Relaxed structures from a DFT study of interstitial Cl in amorphous In-Ga-Zn oxide (In:Ga:Zn = 2:1:1)

They can include metastable forms and reference structures, such as a clean host or a free molecule. Learned potentials proposed many of the starting structures, and made any amorphous part.

A periodic cell (ClGa18In36O99Zn18, charge -1), relaxed in r2SCAN:
172
Lattice="12.996 0 0 0 12.996 0 0 0 12.996" pbc="T T T"
O 10.354 2.473 0.042
O 3.294 0.935 0.089
O 5.58 2.508 0.056
O 3.029 6.227 0.101
O 5.405 8.438 0.116
Zn 4.159 11.66 0.122
In 10.473 6.474 0.396
In 7.437 8.638 0.441
O 11.009 12.829 0.398
O 8.392 12.7 0.523
O 5.595 12.816 0.815
In 12.078 3.585 0.917
In 4.853 6.71 1.106
Ga 9.725 0.909 1.224
Zn 8.704 3.907 1.23
O 1.153 10.379 1.188
O 8.965 7.572 1.266
Zn 5.86 3.942 1.367
Zn 2.578 4.389 1.387
Ga 2.576 9.033 1.439
O 8.181 2.067 1.525
O 0.658 4.994 1.516
O 10.434 4.745 1.758
O 1.143 7.812 1.811
O 3.768 10.657 1.84
Zn 7.066 12.018 1.839
O 1.095 0.349 1.89
In 4.326 1.215 1.912
O 7.181 10.141 1.904
O 11.54 7.355 2.086
O 6.467 7.501 2.348
O 4.237 5.17 2.418
O 7.346 4.553 2.528
O 3.816 8.077 2.473
O 2.81 2.828 2.567
In 12.792 9.447 2.566
O 12.153 2.442 2.739
In 5.396 9.462 2.722
In 2.151 11.761 2.712
O 10.848 10.163 2.813
O 5.519 2.561 2.939
In 9.826 8.341 2.94
O 9.915 0.492 3.063
In 0.162 6.382 3.165
In 1.115 1.894 3.369
Ga 7.2 6.182 3.355
In 7.463 2.017 3.498
O 6.834 12.968 3.511
O 3.385 0.286 3.641
Ga 10.168 4.958 3.558
Zn 4.181 3.666 3.775
Zn 10.184 11.631 3.827
Ga 10.842 1.867 3.872
Zn 3.682 6.559 3.866
O 0.957 10.666 3.914
O 8.987 6.324 3.951
O 9.579 3.274 4.135
O 11.743 5.329 4.373
O 1.848 6.096 4.375
O 12.901 8.168 4.463
O 5.891 10.137 4.65
O 6.286 6.514 4.946
O 9.611 8.787 4.91
Ga 6.807 11.784 4.919
O 0.885 3.18 5.063
O 1.048 0.603 5.216
O 3.634 7.898 5.282
O 8.639 11.607 5.259
O 4.144 4.616 5.394
O 11.465 11.387 5.374
Ga 2.951 0.456 5.464
O 7.352 2.491 5.514
O 11.002 1.427 5.633
In 11.557 9.14 5.737
Zn 8.882 7.035 5.842
In 0.545 11.581 5.765
In 2.053 4.63 5.891
In 1.627 7.861 5.878
In 5.509 8.413 5.892
O 2.77 11.695 6.018
Zn 12.842 2.064 6.248
Ga 11.79 5.597 6.208
In 9.247 3.221 6.317
Zn 8.852 10.017 6.314
O 5.798 12.509 6.3
In 6.019 5.066 6.435
Zn 10.355 12.714 6.358
O 10.739 7.045 6.583
O 7.56 8.527 6.6
O 3.783 1.562 6.707
In 5.937 1.597 6.737
O 0.484 6.077 6.702
O 0.605 9.562 6.733
O 8.209 5.103 6.821
O 11.175 4.067 6.962
In 4.279 11.441 7.38
O 10.473 9.687 7.455
O 4.656 9.374 7.616
O 5.563 3.541 7.785
O 2.248 4.41 7.93
O 5.826 6.748 7.87
O 2.275 7.499 7.995
O 12.796 11.966 7.993
O 9.604 12.383 8.036
O 12.713 1.943 8.146
O 9.586 2.466 8.18
Ga 7.204 7.938 8.295
Zn 10.534 7.905 8.328
O 7.111 1.374 8.458
In 3.609 3.05 8.598
In 1.129 10.378 8.6
Ga 11.317 3.131 8.693
Zn 8.597 5.239 8.753
In 1.007 5.987 8.78
Ga 3.618 8.4 8.813
O 2.464 12.154 8.772
O 8.783 7.189 8.971
In 10.985 11.143 9.021
In 0.916 0.555 9.116
O 5.176 11.683 9.231
In 8.975 0.849 9.415
O 12.094 7.097 9.405
O 7.343 9.223 9.545
Zn 5.887 0.379 9.557
Zn 6.674 3.046 9.577
O 12.553 4.4 9.582
Zn 5.359 5.911 9.558
O 2.665 9.65 9.836
O 4.96 1.984 9.995
O 2.174 2.163 10.024
O 9.961 4.642 9.984
O 7.039 4.94 10.041
O 10.264 9.355 10.051
O 4.184 4.566 10.223
O 12.766 10.116 10.182
O 4.441 7.575 10.29
Zn 3.462 11.464 10.334
O 10.836 2.273 10.382
Ga 11.381 5.697 10.535
Ga 8.777 8.362 10.642
In 6.673 10.796 10.618
O 10.241 12.46 10.638
Ga 11.8 8.507 10.771
O 1.514 5.661 10.853
O 7.245 12.763 10.877
O 0.264 0.025 11.044
O 8.078 2.28 11.02
In 0.883 3.543 11.002
Ga 9.575 3.34 11.382
O 10.43 7.209 11.423
Ga 3.226 5.345 11.522
O 4.87 10.558 11.601
In 11.534 0.93 11.732
In 3.952 2.356 11.728
O 7.624 7.352 11.688
Ga 4.311 8.78 11.704
Ga 7.319 5.561 11.798
O 0.221 8.13 11.877
O 8.226 9.966 11.926
In 1.128 10.038 11.955
O 2.428 11.69 12.025
O 12.019 5.256 12.324
O 2.613 3.755 12.429
In 9.633 11.46 12.367
O 8.848 4.76 12.491
In 7.035 1.087 12.596
O 0.146 2.325 12.556
O 2.74 8.83 12.604
In 1.328 0.413 12.823
O 5.863 5.312 12.879
In 0.898 6.585 12.987
Cl 11.277 9.796 12.986

A periodic cell (ClGa18In36O99Zn18, charge -1), relaxed in HSE06:
172
Lattice="12.996 0 0 0 12.996 0 0 0 12.996" pbc="T T T"
O 5.627 2.52 0
O 10.352 2.48 0.042
In 0.889 6.593 0.014
O 3.288 1.007 0.064
O 3.018 6.271 0.067
O 5.405 8.402 0.085
Zn 4.158 11.623 0.119
In 10.47 6.492 0.408
In 7.427 8.632 0.436
O 10.976 12.838 0.376
O 8.371 12.712 0.517
O 5.553 12.832 0.808
In 12.07 3.599 0.916
In 4.845 6.7 1.098
Ga 9.714 0.907 1.23
Zn 8.712 3.905 1.249
O 1.139 10.376 1.2
Zn 5.876 3.929 1.347
O 8.979 7.614 1.274
Zn 2.558 4.376 1.388
Ga 2.572 9.034 1.435
O 0.652 5.012 1.522
O 8.198 2.067 1.566
O 10.434 4.758 1.764
O 1.143 7.822 1.832
O 3.753 10.645 1.844
Zn 7.027 12.022 1.818
O 1.126 0.363 1.872
In 4.284 1.213 1.903
O 7.119 10.143 1.86
O 11.546 7.348 2.094
O 6.454 7.491 2.342
O 4.198 5.176 2.398
O 7.334 4.561 2.526
O 3.817 8.075 2.455
O 2.796 2.816 2.575
In 12.811 9.454 2.593
O 12.163 2.454 2.735
In 5.383 9.448 2.72
In 2.148 11.766 2.694
O 10.876 10.157 2.826
O 5.506 2.547 2.902
In 9.86 8.344 2.945
O 9.95 0.487 3.058
In 0.164 6.395 3.179
In 1.107 1.891 3.37
Ga 7.199 6.185 3.356
In 7.426 1.978 3.494
O 6.833 12.941 3.512
O 3.4 0.258 3.627
Ga 10.178 4.966 3.566
Zn 4.188 3.675 3.753
Zn 10.204 11.627 3.845
Ga 10.848 1.873 3.869
Zn 3.654 6.575 3.852
O 0.985 10.674 3.911
O 8.985 6.323 3.95
O 9.613 3.29 4.165
O 11.747 5.354 4.38
O 1.835 6.101 4.394
O 12.915 8.182 4.486
O 5.894 10.114 4.636
O 9.648 8.778 4.909
Ga 6.816 11.76 4.917
O 6.292 6.513 4.955
O 0.921 3.164 5.069
O 1.077 0.583 5.199
O 8.64 11.575 5.242
O 3.632 7.907 5.279
Ga 2.975 0.442 5.45
O 4.147 4.613 5.385
O 11.501 11.371 5.386
O 7.372 2.437 5.501
O 11.059 1.407 5.611
Zn 8.896 7.047 5.834
In 11.573 9.144 5.757
In 0.58 11.566 5.757
In 2.063 4.628 5.886
In 1.636 7.856 5.899
In 5.512 8.406 5.878
O 2.788 11.7 6.044
Zn 12.865 2.051 6.245
Ga 11.79 5.599 6.216
In 9.233 3.24 6.317
Zn 8.873 10.008 6.313
O 5.816 12.487 6.304
In 6.003 5.08 6.448
Zn 10.44 12.721 6.391
O 10.74 7.042 6.599
O 7.562 8.523 6.595
O 3.816 1.55 6.677
In 5.953 1.581 6.737
O 0.483 6.068 6.711
O 0.631 9.573 6.749
O 8.185 5.08 6.835
O 11.16 4.079 6.968
In 4.302 11.422 7.376
O 10.489 9.683 7.463
O 4.669 9.361 7.601
O 5.559 3.533 7.771
O 2.257 4.403 7.916
O 5.835 6.744 7.88
O 2.292 7.462 7.983
O 12.764 11.966 8.023
O 9.621 12.385 8.036
O 12.721 1.944 8.144
O 9.6 2.455 8.153
Ga 7.206 7.944 8.29
Zn 10.544 7.901 8.345
O 7.112 1.364 8.459
In 3.612 3.053 8.592
In 1.11 10.406 8.618
Ga 11.32 3.125 8.685
Zn 8.594 5.249 8.77
In 1.008 5.97 8.772
Ga 3.613 8.397 8.792
O 2.425 12.169 8.789
O 8.78 7.198 8.975
In 10.972 11.139 9.036
In 0.902 0.565 9.131
O 5.153 11.687 9.229
In 8.991 0.859 9.393
O 12.101 7.092 9.43
O 7.339 9.223 9.546
Zn 5.886 0.376 9.561
Zn 6.665 3.037 9.578
O 12.544 4.389 9.593
Zn 5.358 5.911 9.57
O 2.665 9.652 9.789
O 4.944 1.985 9.983
O 2.167 2.186 10.011
O 9.96 4.641 10.002
O 7.034 4.934 10.052
O 10.275 9.347 10.055
O 4.173 4.567 10.231
O 12.779 10.114 10.218
O 4.421 7.575 10.277
Zn 3.437 11.454 10.331
O 10.815 2.256 10.37
Ga 11.383 5.693 10.553
Ga 8.776 8.369 10.646
In 6.651 10.782 10.614
O 10.223 12.459 10.635
O 1.495 5.654 10.835
Ga 11.805 8.502 10.793
O 7.208 12.738 10.89
O 8.085 2.25 11.004
In 0.889 3.544 10.995
O 0.259 0.069 11.06
Ga 9.563 3.33 11.382
O 10.433 7.211 11.438
Ga 3.2 5.366 11.507
O 4.858 10.537 11.587
In 11.52 0.941 11.736
In 3.976 2.411 11.718
O 7.646 7.344 11.699
Ga 4.292 8.764 11.698
Ga 7.32 5.558 11.806
O 0.203 8.143 11.931
O 8.212 9.967 11.921
In 1.1 10.059 11.994
O 2.416 11.705 12.041
O 12.011 5.275 12.345
O 2.617 3.78 12.427
In 9.608 11.471 12.356
O 8.829 4.737 12.497
In 7.024 1.068 12.573
O 0.135 2.356 12.551
O 2.73 8.871 12.6
In 1.345 0.458 12.808
O 5.862 5.316 12.883
Cl 11.252 9.821 12.986
